Relaxed structures from a DFT study of these cases:
- MoO2Cl2 adsorbed on a full inhibitor layer of trichloro(propyl)silane (bound by Si(nPr)Cl3 + H* → SiC3H7Cl2* + HCl; 2.6 per nm²) on amorphous Si3N4 with 4.3 NH2 and 4.3 NH per nm²
- the reaction N-H* + MoO2Cl2 → N-MoO2Cl* + HCl at a full inhibitor layer of trichloro(propyl)silane (bound by Si(nPr)Cl3 + H* → SiC3H7Cl2* + HCl; 2.6 per nm²) on amorphous Si3N4 with 4.3 NH2 and 4.3 NH per nm²
- the reaction N-[C3H7Cl2Si]* + MoO2Cl2 → N-MoOCl2(O[C3H7Cl2Si])* at a full inhibitor layer of trichloro(propyl)silane (bound by Si(nPr)Cl3 + H* → SiC3H7Cl2* + HCl; 2.6 per nm²) on amorphous Si3N4 with 4.3 NH2 and 4.3 NH per nm²
- MoO2Cl2 adsorbed on a full inhibitor layer of trichloro(propyl)silane (bound by Si(nPr)Cl3 + H* → SiC3H7Cl2* + HCl; 2.6 per nm²), less one molecule per cell, on amorphous Si3N4 with 4.3 NH2 and 4.3 NH per nm²
- the reaction N-H* + MoO2Cl2 → N-MoO2Cl* + HCl at a full inhibitor layer of trichloro(propyl)silane (bound by Si(nPr)Cl3 + H* → SiC3H7Cl2* + HCl; 2.6 per nm²), less one molecule per cell, on amorphous Si3N4 with 4.3 NH2 and 4.3 NH per nm²
- the reaction N-[C3H7Cl2Si]* + MoO2Cl2 → N-MoOCl2(O[C3H7Cl2Si])* at a full inhibitor layer of trichloro(propyl)silane (bound by Si(nPr)Cl3 + H* → SiC3H7Cl2* + HCl; 2.6 per nm²), less one molecule per cell, on amorphous Si3N4 with 4.3 NH2 and 4.3 NH per nm²

They can include metastable forms and reference structures, such as a clean host or a free molecule. Learned potentials proposed many of the starting structures, and made any amorphous part.

A slab (C9Cl8H46MoN46O2Si34), relaxed in r2SCAN+rVV10 with the first 39 atoms held:
146
Lattice="10.7284 0 0 0.5929 10.8538 0 0 0 27.5" pbc="T T F"
H 2.188 4.547 6
H 5.754 2.33 6.18
H 10.494 4.261 6.169
H 3.997 7.335 6.398
H 6.981 8.052 6.417
H 3.483 2.948 6.589
H 6.258 10.457 6.727
H 5.228 4.859 6.786
Si 1.007 4.577 6.898
H 1.956 8.568 7.009
H 10.335 1.802 7.178
N 3.734 6.919 7.282
Si 5.192 1.868 7.478
N 3.711 2.662 7.536
N 8.811 6.255 7.483
H 2.967 10.382 7.474
N 5.474 0.144 7.553
H 8.732 0.884 7.605
H 11.187 8.916 7.608
N 0.959 6.191 7.706
Si 7.428 7.49 7.714
N 8.138 0.096 7.828
Si 4.791 5.75 7.882
Si 2.231 7.385 7.867
N 10.335 8.554 8.019
N 1.193 3.546 8.275
Si 10.277 6.88 8.401
N 3.258 10.443 8.433
Si 10.619 2.415 8.501
N 6.178 6.616 8.522
Si 6.697 0.455 8.707
N 6.376 2.136 8.839
Si 2.889 3.427 8.774
Si 9.291 9.658 8.783
Si 8.696 4.95 8.914
N 7.897 8.588 8.904
N 9.094 3.269 8.985
N 3.942 4.813 9.137
N 2.371 7.853 9.543
Si 2.271 0.798 9.616
N 0.55 1.148 9.559
Si 3.488 9.258 9.629
Si 7.49 3.034 9.844
N 9.789 5.97 9.794
N 7.273 4.745 9.889
N 3.091 2.265 9.997
N 4.984 8.628 9.999
Si 6.639 8.919 10.043
Si 6.427 6.204 10.219
N 7.103 10.534 10.34
N 9.644 10.54 10.3
Si 3.924 5.089 10.825
N 3.429 10.558 10.807
Si 10.524 0.282 10.881
Si 1.97 7.055 11.089
N 7.032 7.599 11.125
N 5.008 6.286 11.221
N 2.298 5.34 11.275
N 7.761 2.485 11.477
Si 10.019 5.745 11.459
N 0.975 9.677 11.544
Si 8.429 10.341 11.493
Si 3.653 2.455 11.626
N 4.643 3.801 11.645
Si 4.706 7.937 11.617
N 0.385 7.05 11.747
N 10.516 4.119 11.831
N 3.03 7.999 12.114
N 4.743 1.269 12.215
N 10.468 1.349 12.268
Si 9.428 2.779 12.291
N 8.985 8.873 12.339
Si 4.382 10.711 12.262
Si 1.458 4.267 12.407
Si 10.647 8.581 12.354
Si 6.442 1.757 12.549
N 8.7 6.03 12.532
N 2.217 2.697 12.569
H 4.96 4.081 12.569
Si 7.931 7.534 12.568
N 5.247 9.273 12.589
Si 2.161 9.384 12.769
N 7.361 0.359 12.869
Si 1.259 1.41 13.228
H 8.658 5.401 13.328
N 2.927 10.835 13.301
H 5.786 9.175 13.436
N 0.888 8.779 13.827
H 8.057 10.776 13.771
N 9.023 3.21 13.916
N 6.247 2.719 13.984
N 1.571 4.98 13.962
H 6.997 3.408 14.085
H 1.297 5.946 14.082
N 7.205 7.798 14.143
H 9.814 3.618 14.403
H 8.663 2.475 14.513
Cl 4.605 6.19 14.536
H 7.729 8.551 14.586
N 0.808 1.867 14.818
H 1.277 4.42 14.752
H 10.69 1.479 15.208
H 3.549 3.273 15.223
Si 6.337 6.941 15.338
Cl 5.096 0.186 15.373
Si 0.555 8.905 15.449
H 1.545 1.813 15.508
Si 5.644 2.189 15.488
Cl 9.819 10.355 15.815
Cl 7.404 5.307 16.012
C 4.153 3.084 16.122
Cl 10.307 7.168 16.061
H 2.577 10.056 16.056
H 2.657 8.349 16.447
H 4.473 4.074 16.465
C 2.016 9.237 16.526
H 5.166 8.694 16.562
C 5.908 7.937 16.836
H 7.614 9.258 16.845
H 3.105 1.358 16.905
Cl 7.181 2.137 16.883
O 10.535 4.101 16.949
C 3.318 2.391 17.203
H 2.345 2.892 17.257
H 5.397 7.243 17.518
C 7.107 8.582 17.536
H 7.837 7.81 17.795
Cl 2.395 5.858 17.907
C 1.709 9.55 17.993
H 1.155 10.492 18.051
Mo 0.439 4.81 18.334
H 1.044 8.783 18.406
H 3.659 10.385 18.429
H 6.032 10.177 18.528
H 4.88 1.82 18.602
C 3.953 2.396 18.586
C 6.716 9.365 18.782
C 2.972 9.64 18.837
H 4.195 3.416 18.896
H 3.5 8.683 18.851
H 3.275 1.969 19.327
H 7.594 9.806 19.258
O 0.792 3.543 19.373
Cl 9.635 6.082 19.382
H 6.218 8.724 19.514
H 2.749 9.917 19.868

A slab (C9Cl8H46MoN46O2Si34), relaxed in r2SCAN+rVV10 with the first 39 atoms held:
146
Lattice="10.7284 0 0 0.5929 10.8538 0 0 0 27.5" pbc="T T F"
H 2.188 4.547 6
H 5.754 2.33 6.18
H 10.494 4.261 6.169
H 3.997 7.335 6.398
H 6.981 8.052 6.417
H 3.483 2.948 6.589
H 6.258 10.457 6.727
H 5.228 4.859 6.786
Si 1.007 4.577 6.898
H 1.956 8.568 7.009
H 10.335 1.802 7.178
N 3.734 6.919 7.282
Si 5.192 1.868 7.478
N 3.711 2.662 7.536
N 8.811 6.255 7.483
H 2.967 10.382 7.474
N 5.474 0.144 7.553
H 8.732 0.884 7.605
H 11.187 8.916 7.608
N 0.959 6.191 7.706
Si 7.428 7.49 7.714
N 8.138 0.096 7.828
Si 4.791 5.75 7.882
Si 2.231 7.385 7.867
N 10.335 8.554 8.019
N 1.193 3.546 8.275
Si 10.277 6.88 8.401
N 3.258 10.443 8.433
Si 10.619 2.415 8.501
N 6.178 6.616 8.522
Si 6.697 0.455 8.707
N 6.376 2.136 8.839
Si 2.889 3.427 8.774
Si 9.291 9.658 8.783
Si 8.696 4.95 8.914
N 7.897 8.588 8.904
N 9.094 3.269 8.985
N 3.942 4.813 9.137
N 2.371 7.853 9.543
Si 2.27 0.797 9.616
N 0.549 1.15 9.563
Si 3.487 9.258 9.631
Si 7.489 3.035 9.846
N 9.788 5.971 9.795
N 7.274 4.747 9.891
N 3.091 2.264 9.994
N 4.983 8.626 9.998
Si 6.635 8.923 10.041
Si 6.425 6.206 10.222
N 7.103 10.536 10.342
N 9.645 10.543 10.296
Si 3.925 5.088 10.824
N 3.428 10.558 10.806
Si 10.525 0.278 10.883
Si 1.976 7.055 11.087
N 7.016 7.611 11.14
N 5.008 6.284 11.222
N 2.299 5.337 11.266
N 7.758 2.485 11.48
Si 10.021 5.746 11.458
Si 8.43 10.332 11.49
Si 3.65 2.454 11.623
N 4.642 3.799 11.644
Si 4.718 7.938 11.624
N 0.977 9.675 11.552
N 0.393 7.044 11.746
N 10.515 4.118 11.831
N 3.035 8.001 12.11
N 4.738 1.265 12.207
N 10.459 1.345 12.273
Si 9.424 2.78 12.287
N 9.002 8.869 12.317
Si 4.371 10.71 12.267
Si 1.46 4.268 12.399
Si 10.658 8.572 12.354
Si 6.433 1.743 12.542
N 8.699 6.033 12.529
N 2.213 2.696 12.564
H 4.955 4.08 12.569
Si 7.945 7.544 12.569
N 5.222 9.274 12.613
Si 2.16 9.377 12.778
N 7.301 0.31 12.867
Si 1.255 1.414 13.228
H 8.662 5.407 13.328
N 2.912 10.838 13.298
H 5.898 9.239 13.361
H 7.644 0.041 13.776
N 0.889 8.76 13.835
N 9.022 3.211 13.914
N 1.59 4.993 13.946
N 6.249 2.704 13.975
H 6.972 3.422 14.064
H 1.328 5.963 14.061
N 7.258 7.849 14.149
H 9.84 3.573 14.394
H 8.642 2.481 14.506
Cl 4.616 6.356 14.527
H 7.792 8.609 14.568
H 1.303 4.445 14.746
N 0.815 1.896 14.819
H 10.75 1.438 15.25
H 3.538 3.49 15.322
Si 6.384 7.004 15.342
Cl 4.854 0.324 15.415
H 1.58 1.878 15.483
Si 5.591 2.253 15.48
Si 0.572 8.84 15.467
Cl 9.755 10.234 15.814
Cl 7.403 5.307 15.936
C 4.268 3.354 16.133
Cl 10.469 7.069 16.153
H 2.292 10.331 16.234
H 4.736 4.335 16.253
H 2.843 8.667 16.269
C 1.999 9.317 16.537
H 5.437 8.844 16.62
Cl 7.115 2.098 16.898
C 5.996 7.942 16.888
H 1.803 4.187 17.188
H 7.891 8.924 17.245
H 3.044 2.016 17.321
C 3.582 2.963 17.44
H 5.291 7.303 17.437
O 0.27 1.609 17.711
C 7.184 8.292 17.788
C 2.622 4.054 17.9
H 3.139 5.014 17.979
H 7.728 7.377 18.042
C 1.73 9.259 18.043
H 4.335 2.785 18.215
H 1.575 8.218 18.343
H 0.792 9.779 18.268
H 2.411 0.069 18.596
H 3.807 9.356 18.653
H 6.287 9.97 18.831
H 2.196 3.829 18.879
Cl 9.538 4.254 18.853
C 2.865 9.87 18.854
Mo 10.306 2.162 19.139
C 6.747 9.004 19.061
H 6.016 8.408 19.613
H 7.596 9.185 19.722
Cl 8.713 0.724 19.8
H 2.671 9.811 19.928
O 0.795 2.162 20.292

A slab (C9Cl8H46MoN46O2Si34), relaxed in r2SCAN+rVV10 with the first 39 atoms held:
146
Lattice="10.7284 0 0 0.5929 10.8538 0 0 0 27.5" pbc="T T F"
H 2.188 4.547 6
H 5.754 2.33 6.18
H 10.494 4.261 6.169
H 3.997 7.335 6.398
H 6.981 8.052 6.417
H 3.483 2.948 6.589
H 6.258 10.457 6.727
H 5.228 4.859 6.786
Si 1.007 4.577 6.898
H 1.956 8.568 7.009
H 10.335 1.802 7.178
N 3.734 6.919 7.282
Si 5.192 1.868 7.478
N 3.711 2.662 7.536
N 8.811 6.255 7.483
H 2.967 10.382 7.474
N 5.474 0.144 7.553
H 8.732 0.884 7.605
H 11.187 8.916 7.608
N 0.959 6.191 7.706
Si 7.428 7.49 7.714
N 8.138 0.096 7.828
Si 4.791 5.75 7.882
Si 2.231 7.385 7.867
N 10.335 8.554 8.019
N 1.193 3.546 8.275
Si 10.277 6.88 8.401
N 3.258 10.443 8.433
Si 10.619 2.415 8.501
N 6.178 6.616 8.522
Si 6.697 0.455 8.707
N 6.376 2.136 8.839
Si 2.889 3.427 8.774
Si 9.291 9.658 8.783
Si 8.696 4.95 8.914
N 7.897 8.588 8.904
N 9.094 3.269 8.985
N 3.942 4.813 9.137
N 2.371 7.853 9.543
Si 2.271 0.798 9.616
N 0.55 1.148 9.558
Si 3.488 9.258 9.628
Si 7.49 3.034 9.844
N 9.789 5.97 9.795
N 7.274 4.744 9.889
N 3.091 2.265 9.997
N 4.984 8.628 10.002
Si 6.64 8.919 10.044
Si 6.427 6.204 10.219
N 7.103 10.533 10.34
N 9.644 10.541 10.3
Si 3.924 5.09 10.825
N 3.429 10.557 10.807
Si 10.525 0.281 10.88
Si 1.968 7.055 11.089
N 7.035 7.597 11.123
N 5.009 6.286 11.222
N 2.298 5.34 11.274
N 7.761 2.484 11.477
Si 10.019 5.745 11.46
N 0.975 9.677 11.545
Si 8.429 10.343 11.493
Si 3.654 2.455 11.626
N 4.643 3.801 11.646
Si 4.704 7.936 11.617
N 0.384 7.051 11.748
N 10.517 4.118 11.833
N 3.029 7.997 12.117
N 4.744 1.268 12.213
N 10.47 1.349 12.267
Si 9.429 2.777 12.292
N 8.983 8.874 12.34
Si 4.383 10.71 12.26
Si 1.458 4.267 12.407
Si 10.646 8.581 12.354
Si 6.442 1.758 12.549
N 8.699 6.029 12.532
N 2.218 2.696 12.569
H 4.957 4.082 12.571
Si 7.93 7.534 12.568
N 5.25 9.273 12.586
Si 2.161 9.383 12.769
N 7.366 0.364 12.871
Si 1.261 1.409 13.228
H 8.66 5.402 13.33
N 2.929 10.834 13.301
H 5.761 9.169 13.45
N 0.888 8.78 13.828
H 8.041 10.766 13.767
N 9.022 3.206 13.916
N 6.243 2.72 13.984
N 1.576 4.98 13.962
H 6.987 3.416 14.084
H 1.305 5.947 14.08
N 7.204 7.795 14.143
H 9.815 3.603 14.41
H 8.652 2.472 14.508
Cl 4.605 6.185 14.537
H 7.726 8.551 14.586
N 0.808 1.865 14.818
H 1.277 4.422 14.751
H 10.688 1.477 15.207
H 3.547 3.269 15.237
Si 6.337 6.938 15.338
Cl 5.101 0.183 15.37
Si 0.546 8.896 15.448
H 1.543 1.811 15.51
Si 5.646 2.187 15.489
Cl 9.803 10.34 15.812
Cl 7.401 5.303 16.015
Cl 10.3 7.151 16.045
C 4.157 3.079 16.132
H 2.532 10.083 16.113
H 2.66 8.364 16.438
H 4.477 4.068 16.475
C 1.992 9.229 16.545
H 5.157 8.686 16.56
C 5.901 7.931 16.836
H 3.133 1.343 16.925
Cl 7.187 2.131 16.88
H 7.586 9.278 16.873
O 10.526 4.073 16.959
C 3.33 2.381 17.217
H 2.348 2.866 17.267
H 5.388 7.233 17.511
C 7.089 8.58 17.55
H 7.83 7.814 17.796
Cl 2.387 5.837 17.886
C 1.66 9.474 18.019
H 1.057 10.383 18.108
Mo 0.432 4.798 18.335
H 1.034 8.658 18.396
H 3.544 10.414 18.53
H 4.907 1.855 18.617
C 3.964 2.405 18.6
H 5.983 10.136 18.57
H 3.504 8.681 18.836
C 6.68 9.33 18.81
H 4.179 3.432 18.908
C 2.91 9.597 18.879
H 3.298 1.964 19.343
H 7.548 9.774 19.301
O 0.788 3.546 19.39
Cl 9.631 6.084 19.371
H 6.188 8.665 19.524
H 2.659 9.789 19.924

A slab (C9Cl6H46N46Si34), relaxed in r2SCAN+rVV10 with the first 39 atoms held:
141
Lattice="10.7284 0 0 0.5929 10.8538 0 0 0 27.5" pbc="T T F"
H 2.188 4.547 6
H 5.754 2.33 6.18
H 10.494 4.261 6.169
H 3.997 7.335 6.398
H 6.981 8.052 6.417
H 3.483 2.948 6.589
H 6.258 10.457 6.727
H 5.228 4.859 6.786
Si 1.007 4.577 6.898
H 1.956 8.568 7.009
H 10.335 1.802 7.178
N 3.734 6.919 7.282
Si 5.192 1.868 7.478
N 3.711 2.662 7.536
N 8.811 6.255 7.483
H 2.967 10.382 7.474
N 5.474 0.144 7.553
H 8.732 0.884 7.605
H 11.187 8.916 7.608
N 0.959 6.191 7.706
Si 7.428 7.49 7.714
N 8.138 0.096 7.828
Si 4.791 5.75 7.882
Si 2.231 7.385 7.867
N 10.335 8.554 8.019
N 1.193 3.546 8.275
Si 10.277 6.88 8.401
N 3.258 10.443 8.433
Si 10.619 2.415 8.501
N 6.178 6.616 8.522
Si 6.697 0.455 8.707
N 6.376 2.136 8.839
Si 2.889 3.427 8.774
Si 9.291 9.658 8.783
Si 8.696 4.95 8.914
N 7.897 8.588 8.904
N 9.094 3.269 8.985
N 3.942 4.813 9.137
N 2.371 7.853 9.543
Si 2.269 0.797 9.616
N 0.548 1.149 9.561
Si 3.487 9.257 9.63
Si 7.489 3.034 9.845
N 9.788 5.971 9.794
N 7.274 4.746 9.889
N 3.088 2.265 9.997
N 4.984 8.628 9.998
Si 6.638 8.922 10.042
Si 6.426 6.205 10.22
N 7.103 10.536 10.342
N 9.644 10.54 10.299
Si 3.926 5.088 10.825
N 3.426 10.557 10.809
Si 10.523 0.279 10.883
Si 1.974 7.054 11.087
N 7.021 7.607 11.135
N 5.009 6.285 11.22
N 2.299 5.337 11.268
N 7.757 2.487 11.479
Si 10.02 5.745 11.458
Si 8.429 10.335 11.494
Si 3.651 2.454 11.625
N 4.642 3.799 11.645
Si 4.717 7.937 11.619
N 0.976 9.677 11.55
N 0.39 7.047 11.743
N 10.517 4.118 11.83
N 3.035 7.999 12.109
N 4.741 1.268 12.211
N 10.463 1.348 12.271
Si 9.426 2.78 12.287
N 8.996 8.87 12.332
Si 4.378 10.711 12.264
Si 1.46 4.269 12.402
Si 10.655 8.573 12.358
Si 6.438 1.752 12.55
N 8.701 6.032 12.53
N 2.215 2.697 12.569
H 4.958 4.079 12.57
Si 7.938 7.539 12.57
N 5.236 9.275 12.6
Si 2.164 9.379 12.77
N 7.33 0.334 12.868
Si 1.258 1.412 13.228
H 8.655 5.4 13.324
N 2.92 10.837 13.301
H 5.838 9.204 13.405
N 0.896 8.759 13.831
H 8.168 10.845 13.783
N 9.023 3.214 13.912
N 1.584 4.993 13.95
N 6.247 2.715 13.983
H 6.985 3.417 14.075
H 1.326 5.964 14.064
N 7.228 7.819 14.145
H 9.832 3.597 14.39
H 8.655 2.482 14.509
Cl 4.619 6.243 14.528
H 7.76 8.573 14.579
N 0.808 1.88 14.822
H 1.308 4.446 14.754
H 10.725 1.424 15.22
H 3.593 3.412 15.245
Si 6.356 6.969 15.34
Cl 4.999 0.245 15.4
H 1.566 1.836 15.492
Si 5.632 2.219 15.495
Si 0.593 8.877 15.462
Cl 9.838 10.327 15.81
Cl 7.409 5.319 15.998
H 2.659 10.03 15.961
C 4.2 3.202 16.137
Cl 10.434 7.147 16.172
H 4.586 4.176 16.453
H 2.679 8.362 16.508
C 2.069 9.276 16.498
H 5.21 8.729 16.565
C 5.941 7.963 16.842
H 7.678 9.241 16.84
H 2.998 1.595 16.949
Cl 7.19 2.118 16.868
C 3.335 2.595 17.247
H 2.434 3.209 17.352
H 5.419 7.279 17.524
C 7.146 8.597 17.542
H 7.854 7.815 17.832
C 1.773 9.731 17.93
H 1.266 10.701 17.9
H 3.76 10.508 18.306
H 1.07 9.038 18.404
H 6.098 10.246 18.469
H 4.882 1.812 18.562
C 4.033 2.497 18.597
C 6.757 9.426 18.758
C 3.038 9.833 18.771
H 4.413 3.472 18.91
H 3.521 8.858 18.867
H 7.639 9.859 19.234
H 3.347 2.139 19.366
H 6.233 8.82 19.502
H 2.827 10.205 19.775

A slab (C9Cl6H46N46Si34), relaxed in r2SCAN+rVV10 with the first 39 atoms held:
141
Lattice="10.7284 0 0 0.5929 10.8538 0 0 0 27.5" pbc="T T F"
H 2.188 4.547 6
H 5.754 2.33 6.18
H 10.494 4.261 6.169
H 3.997 7.335 6.398
H 6.981 8.052 6.417
H 3.483 2.948 6.589
H 6.258 10.457 6.727
H 5.228 4.859 6.786
Si 1.007 4.577 6.898
H 1.956 8.568 7.009
H 10.335 1.802 7.178
N 3.734 6.919 7.282
Si 5.192 1.868 7.478
N 3.711 2.662 7.536
N 8.811 6.255 7.483
H 2.967 10.382 7.474
N 5.474 0.144 7.553
H 8.732 0.884 7.605
H 11.187 8.916 7.608
N 0.959 6.191 7.706
Si 7.428 7.49 7.714
N 8.138 0.096 7.828
Si 4.791 5.75 7.882
Si 2.231 7.385 7.867
N 10.335 8.554 8.019
N 1.193 3.546 8.275
Si 10.277 6.88 8.401
N 3.258 10.443 8.433
Si 10.619 2.415 8.501
N 6.178 6.616 8.522
Si 6.697 0.455 8.707
N 6.376 2.136 8.839
Si 2.889 3.427 8.774
Si 9.291 9.658 8.783
Si 8.696 4.95 8.914
N 7.897 8.588 8.904
N 9.094 3.269 8.985
N 3.942 4.813 9.137
N 2.371 7.853 9.543
Si 2.271 0.798 9.616
N 0.55 1.149 9.561
Si 3.488 9.258 9.629
Si 7.49 3.034 9.844
N 9.788 5.97 9.794
N 7.274 4.745 9.89
N 3.089 2.265 9.998
N 4.984 8.629 9.998
Si 6.639 8.921 10.043
Si 6.426 6.204 10.219
N 7.105 10.535 10.34
N 9.645 10.542 10.3
Si 3.923 5.09 10.824
N 3.428 10.558 10.807
Si 10.526 0.279 10.883
Si 1.97 7.055 11.088
N 7.025 7.603 11.13
N 5.007 6.286 11.219
N 2.296 5.339 11.267
N 7.76 2.483 11.477
Si 10.018 5.746 11.459
Si 8.43 10.343 11.494
Si 3.651 2.456 11.627
N 4.64 3.802 11.646
Si 4.711 7.937 11.617
N 0.974 9.675 11.552
N 0.386 7.048 11.747
N 10.514 4.118 11.83
N 3.033 7.999 12.112
N 4.741 1.269 12.213
N 10.469 1.348 12.271
Si 9.427 2.777 12.288
N 8.989 8.874 12.335
Si 4.379 10.711 12.263
Si 1.457 4.269 12.402
Si 10.65 8.576 12.361
N 8.699 6.033 12.532
Si 6.438 1.756 12.55
N 2.216 2.699 12.572
H 4.956 4.083 12.57
Si 7.934 7.539 12.569
N 5.244 9.275 12.593
Si 2.161 9.377 12.774
N 7.355 0.356 12.872
Si 1.26 1.41 13.23
H 8.656 5.404 13.328
N 2.922 10.835 13.299
H 5.802 9.184 13.429
N 0.892 8.764 13.834
H 8.06 10.779 13.775
N 9.024 3.203 13.916
N 6.243 2.722 13.981
N 1.576 4.99 13.951
H 6.988 3.416 14.082
H 1.296 5.953 14.08
N 7.222 7.818 14.147
H 9.827 3.598 14.394
H 8.667 2.461 14.508
Cl 4.614 6.241 14.525
H 7.777 8.549 14.59
N 0.82 1.864 14.833
H 1.328 4.427 14.753
H 10.731 1.413 15.225
H 3.496 3.375 15.316
Si 6.349 6.966 15.341
Cl 4.993 0.244 15.374
H 1.582 1.777 15.496
Si 5.608 2.224 15.483
Si 0.585 8.88 15.466
Cl 9.83 10.328 15.814
Cl 7.403 5.317 16.001
H 2.665 10.012 15.973
C 4.186 3.195 16.152
Cl 10.424 7.147 16.17
H 4.576 4.183 16.421
H 2.656 8.348 16.536
C 2.059 9.271 16.511
H 5.204 8.731 16.561
C 5.929 7.961 16.842
Cl 7.11 2.125 16.914
H 7.673 9.233 16.858
H 3.05 1.601 17.071
H 1.592 3.664 17.092
C 3.458 2.58 17.349
H 5.399 7.278 17.519
C 7.132 8.587 17.553
H 7.835 7.8 17.843
C 2.34 3.477 17.867
C 1.753 9.743 17.935
H 1.266 10.722 17.891
H 4.174 2.38 18.154
H 2.734 4.447 18.181
H 3.749 10.484 18.339
H 1.029 9.068 18.405
H 6.104 10.25 18.481
H 1.831 3.027 18.722
C 6.74 9.411 18.771
C 3.007 9.825 18.795
H 3.469 8.842 18.905
H 7.622 9.819 19.266
H 6.191 8.807 19.498
H 2.785 10.207 19.794

A slab (C9Cl7H45MoN46O2Si34), relaxed in r2SCAN+rVV10 with the first 39 atoms held:
144
Lattice="10.7284 0 0 0.5929 10.8538 0 0 0 27.5" pbc="T T F"
H 2.188 4.547 6
H 5.754 2.33 6.18
H 10.494 4.261 6.169
H 3.997 7.335 6.398
H 6.981 8.052 6.417
H 3.483 2.948 6.589
H 6.258 10.457 6.727
H 5.228 4.859 6.786
Si 1.007 4.577 6.898
H 1.956 8.568 7.009
H 10.335 1.802 7.178
N 3.734 6.919 7.282
Si 5.192 1.868 7.478
N 3.711 2.662 7.536
N 8.811 6.255 7.483
H 2.967 10.382 7.474
N 5.474 0.144 7.553
H 8.732 0.884 7.605
H 11.187 8.916 7.608
N 0.959 6.191 7.706
Si 7.428 7.49 7.714
N 8.138 0.096 7.828
Si 4.791 5.75 7.882
Si 2.231 7.385 7.867
N 10.335 8.554 8.019
N 1.193 3.546 8.275
Si 10.277 6.88 8.401
N 3.258 10.443 8.433
Si 10.619 2.415 8.501
N 6.178 6.616 8.522
Si 6.697 0.455 8.707
N 6.376 2.136 8.839
Si 2.889 3.427 8.774
Si 9.291 9.658 8.783
Si 8.696 4.95 8.914
N 7.897 8.588 8.904
N 9.094 3.269 8.985
N 3.942 4.813 9.137
N 2.371 7.853 9.543
Si 2.269 0.797 9.615
N 0.549 1.145 9.558
Si 3.488 9.259 9.629
Si 7.487 3.033 9.847
N 9.795 5.973 9.791
N 7.275 4.746 9.889
N 3.092 2.264 9.991
N 4.985 8.636 10.001
Si 6.64 8.924 10.041
Si 6.431 6.209 10.217
N 7.109 10.534 10.344
N 9.647 10.534 10.304
Si 3.938 5.09 10.826
N 3.429 10.559 10.805
Si 10.53 0.27 10.886
Si 1.973 7.065 11.107
N 7.033 7.605 11.117
N 5.012 6.293 11.216
N 2.319 5.342 11.318
N 7.758 2.477 11.476
Si 10.016 5.756 11.452
Si 8.432 10.325 11.501
Si 3.681 2.456 11.607
N 4.674 3.799 11.628
Si 4.716 7.944 11.619
N 0.975 9.667 11.56
N 10.508 4.12 11.81
N 0.39 7.043 11.776
N 3.042 8.003 12.123
N 4.759 1.264 12.18
N 10.489 1.355 12.264
Si 9.425 2.769 12.28
Si 4.387 10.719 12.257
Si 1.427 4.235 12.362
Si 10.664 8.579 12.409
N 8.998 8.86 12.351
N 8.69 6.018 12.509
Si 6.442 1.747 12.568
N 2.247 2.719 12.555
H 4.981 4.072 12.558
Si 7.934 7.529 12.558
N 5.25 9.283 12.59
Si 2.17 9.396 12.779
N 7.339 0.329 12.878
Si 1.296 1.432 13.225
N 2.337 0.001 13.291
H 8.582 5.346 13.262
H 5.74 9.178 13.466
H 7.605 0.008 13.795
N 8.997 3.238 13.87
N 0.931 8.808 13.857
N 6.217 2.673 14.03
N 1.315 4.805 14.037
H 6.882 3.447 14.089
N 7.161 7.76 14.098
H 0.612 5.529 14.185
H 9.71 3.752 14.368
H 2.191 5.208 14.362
H 8.655 2.527 14.506
Cl 4.755 5.915 14.468
H 7.618 8.552 14.547
N 0.865 1.92 14.813
H 0.121 1.34 15.211
Si 6.409 6.819 15.3
Cl 4.707 0.378 15.411
Si 0.814 8.496 15.502
Si 5.953 2.015 15.594
Cl 9.999 7.157 15.688
Cl 7.587 5.247 15.909
H 2.778 7.069 15.867
Mo 1.181 3.353 16.113
Cl 7.751 1.189 16.281
O 2.593 4.295 16.289
O 10.507 4.247 16.441
C 2.268 7.847 16.442
H 5.207 8.555 16.476
H 4.542 3.698 16.645
H 2.977 8.676 16.56
Cl 10.921 10.153 16.573
H 7.638 9.229 16.693
C 5.975 7.832 16.772
C 5.352 3.052 16.994
H 6.176 3.704 17.283
C 7.161 8.558 17.417
H 5.501 7.166 17.5
H 1.184 6.445 17.666
H 7.927 7.834 17.708
C 1.855 7.294 17.817
H 4.094 1.568 17.955
Cl 1.272 1.997 17.952
H 3.618 6.086 18.14
C 4.907 2.247 18.222
H 1.28 8.051 18.36
H 5.964 10.101 18.35
H 5.736 1.625 18.572
C 6.727 9.372 18.629
C 3.04 6.851 18.662
H 3.701 7.692 18.889
H 3.589 3.763 19.02
H 7.57 9.913 19.062
C 4.446 3.17 19.342
H 6.306 8.724 19.402
H 5.244 3.859 19.634
H 2.705 6.423 19.609
H 4.149 2.602 20.226
